Relaxed surfaces of N3Lu2Hf2Ga3Ti2 (Cmc21)

Miller indices refer to the conventional cell with roughly a = 9.6 Å, b = 5.5 Å, c = 13.6 Å. A slab's termination, or an adsorbate's site, needn't be the most stable one. Unless it was free, the lattice is the bulk crystal's, which may come from another functional.

A (310) slab (24 Ga, 16 Hf, 16 Lu, 24 N and 16 Ti atoms), relaxed in r2SCAN:
96
Lattice="9.6034 0 0 0 13.6232 0 0 0 27.9217" pbc="T T F"
Ga 1.066 10.338 7.797
Ga 5.379 10.323 7.825
Ga 7.992 10.327 8.349
Lu 3.211 8.382 8.93
Hf 0.028 8.033 9
Hf 6.421 7.974 9.019
Lu 3.213 12.085 8.987
Ti 0.011 12.469 9.084
Ti 6.418 12.531 9.113
N 8.036 0.019 9.729
N 1.593 13.559 9.749
N 4.827 13.62 9.742
N 4.783 6.845 9.779
N 8.053 6.8 9.779
N 1.623 6.897 9.798
Ga 5.841 10.331 10.447
Ga 0.572 10.331 10.48
Hf 3.182 1.135 10.622
Hf 0.025 1.171 10.702
Lu 6.439 1.412 10.704
Ti 3.161 5.869 10.712
Lu 6.45 5.461 10.816
Ti 0.041 5.836 10.809
Ga 1.634 3.546 11.025
Ga 3.228 10.364 11.502
Ga 4.264 3.544 11.734
Hf 4.844 8.038 11.694
Hf 1.615 8.058 11.731
Lu 8.001 8.346 11.713
Lu 7.997 12.182 11.72
Ti 1.6 12.573 11.72
Ti 4.869 12.575 11.674
Ga 8.59 3.551 11.791
N 3.201 0.068 12.508
N 6.41 0.032 12.551
N 0.032 0.054 12.558
N 0.002 6.846 12.602
N 3.22 6.822 12.591
N 6.425 6.857 12.605
Ga 1.007 10.373 13.232
Ga 5.446 10.368 13.204
Hf 8.011 1.22 13.449
Hf 4.797 1.216 13.469
Lu 1.63 1.512 13.484
Lu 1.639 5.419 13.547
Ti 4.791 5.81 13.536
Ti 8.015 5.802 13.492
Ga 6.402 3.569 13.603
Ga 8.032 10.381 14.319
Lu 3.2 8.323 14.438
Lu 3.191 12.23 14.375
Ti 0.04 12.622 14.386
Ti 6.418 12.613 14.429
Hf 0.033 8.027 14.453
Hf 6.423 8.032 14.473
Ga 3.823 3.562 14.69
Ga 8.987 3.557 14.717
N 1.611 0.01 15.33
N 4.828 0.034 15.319
N 8.009 0.045 15.317
N 8.023 6.843 15.371
N 1.629 6.88 15.414
N 4.798 6.866 15.364
Ga 5.843 10.363 16.131
Hf 3.215 1.247 16.19
Hf 9.59 1.227 16.227
Lu 6.433 1.535 16.208
Lu 6.436 5.371 16.202
Ti 3.23 5.762 16.202
Ti 9.565 5.764 16.248
Ga 0.566 10.356 16.188
Ga 1.603 3.553 16.42
Ga 3.196 10.358 16.897
Lu 7.984 12.273 17.106
Ti 4.789 12.648 17.112
Hf 4.805 7.983 17.22
Lu 7.994 8.223 17.218
Ti 1.67 12.68 17.209
Hf 1.648 7.947 17.3
Ga 4.258 3.52 17.442
Ga 8.593 3.52 17.474
N 0.047 0.033 18.143
N 3.207 0.086 18.124
N 6.38 13.612 18.143
N 3.237 6.747 18.173
N 0.003 6.809 18.18
N 6.398 6.83 18.193
Ti 4.819 5.658 18.838
Ti 8.015 5.72 18.809
Hf 4.802 1.221 18.922
Hf 8.013 1.162 18.903
Lu 1.617 5.273 18.935
Lu 1.619 1.571 18.992
Ga 6.441 3.515 19.573
Ga 3.764 3.526 20.125
Ga 9.055 3.511 20.097

A (010) slab (24 Ga, 16 Hf, 16 Lu, 24 N and 16 Ti atoms), relaxed in r2SCAN:
96
Lattice="9.5864 0 0 0 13.6232 0 0 0 27.9576" pbc="T T F"
Ga 2.689 3.519 7.832
Ga 6.897 3.519 7.832
Ga 0 3.534 8.219
Lu 4.793 1.509 8.946
Hf 1.587 1.221 8.998
Hf 7.999 1.221 8.998
Lu 4.793 5.37 8.996
Ti 1.586 5.653 9.087
Ti 8 5.653 9.087
N 3.122 6.808 9.748
N 6.464 6.808 9.748
N 3.126 0.026 9.802
N 6.46 0.026 9.802
N 0 6.759 9.777
N 0 0.072 9.851
Ga 2.156 3.515 10.481
Ga 7.43 3.515 10.481
Lu 4.793 8.182 10.629
Hf 1.545 7.982 10.726
Hf 8.042 7.982 10.726
Lu 4.793 12.314 10.715
Ti 1.509 12.651 10.837
Ti 8.078 12.651 10.837
Ga 0 10.363 11.077
Ga 4.793 3.55 11.484
Hf 3.209 1.231 11.705
Hf 6.377 1.231 11.705
Ti 3.212 5.758 11.683
Ti 6.375 5.758 11.683
Lu 0 1.56 11.766
Lu 0 5.364 11.774
Ga 2.682 10.357 11.773
Ga 6.904 10.357 11.773
N 4.793 6.851 12.521
N 1.593 0.027 12.619
N 4.793 0.033 12.614
N 7.994 0.027 12.619
N 1.594 6.864 12.567
N 7.992 6.864 12.567
Ga 2.573 3.555 13.216
Ga 7.014 3.555 13.216
Hf 3.216 8.026 13.493
Hf 6.37 8.026 13.493
Lu 0 8.324 13.484
Lu 0 12.218 13.54
Ga 4.793 10.383 13.607
Ti 3.227 12.619 13.558
Ti 6.36 12.619 13.558
Ga 0 3.571 14.35
Lu 4.793 5.406 14.418
Ti 1.566 5.808 14.399
Ti 8.02 5.808 14.399
Hf 1.577 1.214 14.465
Hf 8.009 1.214 14.465
Lu 4.793 1.512 14.474
Ga 2.221 10.366 14.741
Ga 7.366 10.366 14.741
N 0 6.845 15.343
N 3.201 6.839 15.339
N 6.386 6.839 15.339
N 0 0.04 15.436
N 3.199 0.052 15.391
N 6.387 0.052 15.391
Ga 2.111 3.546 16.184
Ga 7.475 3.546 16.184
Lu 4.793 8.371 16.191
Lu 4.793 12.176 16.183
Hf 1.584 8.042 16.253
Hf 8.002 8.042 16.253
Ti 1.581 12.57 16.275
Ti 8.005 12.57 16.275
Ga 0 10.362 16.474
Ga 4.793 3.551 16.88
Ti 3.285 5.839 17.12
Ti 6.302 5.839 17.12
Hf 3.248 1.17 17.232
Hf 6.338 1.17 17.232
Lu 0 5.502 17.243
Lu 0 1.371 17.329
Ga 2.637 10.327 17.476
Ga 6.949 10.327 17.476
N 4.793 6.884 18.106
N 1.667 6.837 18.156
N 7.919 6.837 18.156
N 1.671 13.62 18.209
N 4.793 13.571 18.181
N 7.915 13.62 18.209
Ti 3.207 12.465 18.87
Ti 6.379 12.465 18.87
Hf 3.206 8.033 18.96
Hf 6.38 8.033 18.96
Lu 0 8.321 19.011
Lu 0 12.181 18.962
Ga 4.793 10.346 19.738
Ga 2.104 10.33 20.125
Ga 7.482 10.33 20.125

A (001) slab (6 Ga, 4 Hf, 4 Lu, 6 N and 4 Ti atoms), relaxed in r2SCAN with the first 9 atoms held:
24
Lattice="5.5478 0 0 -2.7739 4.7932 0 0 0 26.8239" pbc="T T F"
N 0.021 0 10.906
N 2.764 1.607 10.901
N -0.01 3.186 10.901
Hf 4.604 1.574 12.081
Hf 1.83 3.219 12.081
Lu 1.871 0 12.392
Ga 4.383 0 14.436
Ga 0.576 2.186 14.432
Ga 3.35 2.607 14.432
Ga 1.112 0 7.634
Ga -0.445 2.392 7.655
Ga 2.329 2.401 7.655
Lu 3.691 0 9.347
Ti 0.958 1.557 9.866
Ti -1.816 3.236 9.866
Lu 1.885 0 16.281
Ti 4.607 1.562 16.69
Ti 1.833 3.231 16.69
N 0.006 0 17.711
N 2.781 1.622 17.697
N 0.007 3.171 17.697
Hf 0.957 1.575 18.914
Hf -1.817 3.218 18.914
Lu 3.689 0 19.22

A (110) slab (18 Ga, 12 Hf, 12 Lu, 18 N and 12 Ti atoms), relaxed in r2SCAN:
72
Lattice="5.538 0 0 0 13.6232 0 0 0 28.1016" pbc="T T F"
Lu 1.605 8.344 7.613
Ga 4.244 10.331 7.611
Hf 3.847 1.133 7.688
Lu 1.682 12.123 7.69
Ti 3.872 5.73 7.844
N 5.513 6.794 7.821
N 5.521 13.591 7.842
Ga 2.344 3.534 8.207
Ga 4.992 3.504 8.701
N 2.766 6.872 9.11
N 2.844 0.003 9.17
Hf 1.014 1.209 9.169
Ti 0.97 5.761 9.176
Hf 4.596 8.029 9.313
Ti 4.621 12.584 9.369
Ga 0.568 10.356 9.828
Ga 3.368 10.371 10.263
N 0.046 0.039 10.848
Ga 1.156 3.552 10.829
Hf 1.884 8.012 10.836
Lu 3.749 1.526 10.87
Lu 3.738 5.384 10.904
N 0.024 6.841 10.867
Ti 1.926 12.618 10.858
N 2.791 0.029 12.449
Hf 0.936 1.206 12.443
Ti 0.906 5.805 12.438
Lu 4.608 8.337 12.446
Ga 1.636 10.367 12.439
N 2.776 6.847 12.459
Lu 4.628 12.211 12.459
Ga 5.01 3.565 13.075
Ga 2.218 3.562 13.422
Hf 3.729 1.215 14.026
Ti 3.716 5.797 14.007
N 5.537 6.852 14.03
N 0.04 0.04 14.071
Hf 1.848 8.027 14.076
Ti 1.861 12.608 14.095
Ga 3.359 10.373 14.68
Ga 0.567 10.376 15.026
N 2.801 0.036 15.643
Lu 0.95 5.399 15.642
Lu 0.969 1.526 15.656
Ga 3.941 3.556 15.663
N 2.786 6.841 15.653
Hf 4.642 8.017 15.658
Ti 4.672 12.617 15.664
N 0.015 0.029 17.235
Ti 3.651 5.806 17.243
Lu 1.828 8.337 17.232
Lu 1.84 12.196 17.197
Hf 3.693 1.2 17.266
N 5.532 6.851 17.254
Ga 4.422 10.364 17.273
Ga 2.209 3.559 17.839
Ga 5.01 3.544 18.273
Ti 0.956 5.772 18.733
Hf 0.981 1.217 18.789
N 2.733 6.815 18.931
Hf 4.563 8.021 18.932
Ti 4.607 12.572 18.925
N 2.812 0.061 18.992
Ga 0.585 10.316 19.4
Ga 3.233 10.345 19.895
N 0.056 6.78 20.259
Ti 1.706 12.542 20.257
N 0.064 13.606 20.28
Lu 3.895 5.311 20.412
Hf 1.73 7.945 20.414
Lu 3.973 1.532 20.489
Ga 1.333 3.52 20.491

A (021) slab (24 Ga, 16 Hf, 16 Lu, 24 N and 16 Ti atoms), relaxed in r2SCAN with the first 43 atoms held:
96
Lattice="9.5864 0 0 4.7932 13.9027 0 0 0 27.3854" pbc="T T F"
Ga 4.793 2.049 11.351
Hf 8.013 6.55 11.589
Hf 11.16 6.55 11.589
Lu 4.793 6.863 11.611
N 6.4 12.258 11.778
N 9.586 12.257 11.809
N 12.773 12.258 11.778
Lu 9.586 3.799 11.986
Ti 3.231 4.196 12.011
Ti 6.355 4.196 12.011
Ga 9.586 8.812 12.275
Lu 4.793 10.671 12.375
Ti 8.024 11.047 12.508
Ti 11.149 11.047 12.508
Ga 2.607 1.698 13.056
Ga 6.979 1.698 13.056
N 4.793 5.038 13.127
N 7.98 5.026 13.156
N 11.193 5.026 13.156
Ga 6.979 8.603 13.287
Ga 12.194 8.603 13.287
Hf 6.367 13.048 13.816
Hf 12.806 13.048 13.816
Lu 9.586 13.344 13.918
Ga 9.586 1.496 14.069
Hf 3.219 5.996 14.307
Hf 6.367 5.996 14.307
Lu 9.586 6.309 14.329
N 4.793 11.704 14.528
N 7.98 11.705 14.496
N 11.193 11.705 14.496
Lu 4.793 3.245 14.704
Ti 1.562 3.643 14.729
Ti 8.024 3.643 14.729
Ga 4.793 8.259 14.994
Lu 9.586 10.117 15.093
Ti 6.355 10.493 15.226
Ti 12.817 10.493 15.226
Ga 2.186 1.145 15.774
Ga 7.401 1.145 15.774
N 9.586 4.484 15.845
N 3.186 4.473 15.874
N 6.4 4.473 15.874
Ga 2.698 2.745 7.83
Ga 6.889 2.745 7.83
Ga 9.586 2.654 8.27
Hf 1.595 0.235 8.486
Hf 7.991 0.235 8.486
Lu 4.793 0.499 8.477
N 7.928 12.785 9.038
N 11.244 12.785 9.038
N 4.793 12.844 9.086
Lu 4.793 4.409 9.311
Ti 1.592 4.605 9.485
Ti 7.995 4.605 9.485
Lu 9.586 11.246 9.72
Ga 4.793 9.415 9.779
Ti 6.312 11.617 9.846
Ti 12.86 11.617 9.846
Ga 2.139 2.204 10.401
Ga 7.447 2.204 10.401
N 3.127 5.527 10.415
N 6.459 5.527 10.415
N 9.586 5.542 10.401
Ga 7.201 9.154 10.581
Ga 11.972 9.154 10.581
Hf 8.012 13.617 11.129
Hf 11.161 13.617 11.129
Lu 9.586 0.019 11.245
Ga 7.372 8.03 16.012
Ga 11.801 8.03 16.012
Hf 8.032 12.489 16.534
Hf 11.14 12.489 16.534
Ga 4.793 0.953 16.696
Lu 4.793 12.662 16.678
Hf 8.015 5.478 16.993
Hf 11.158 5.478 16.993
Lu 4.793 5.825 17.03
N 9.586 11.129 17.28
N 6.447 11.153 17.317
N 12.726 11.153 17.317
Lu 9.586 2.77 17.433
Ti 3.281 3.137 17.397
Ti 6.305 3.137 17.397
Ti 7.991 9.92 17.742
Ti 11.181 9.92 17.742
Lu 4.793 9.574 17.787
Ga 9.586 7.713 17.852
N 1.671 3.917 18.622
N 7.915 3.917 18.622
N 4.793 3.985 18.593
Ga 2.623 7.555 18.785
Ga 6.964 7.555 18.785
Hf 3.184 4.934 19.594
Hf 6.402 4.934 19.594
Lu 9.586 5.211 19.69
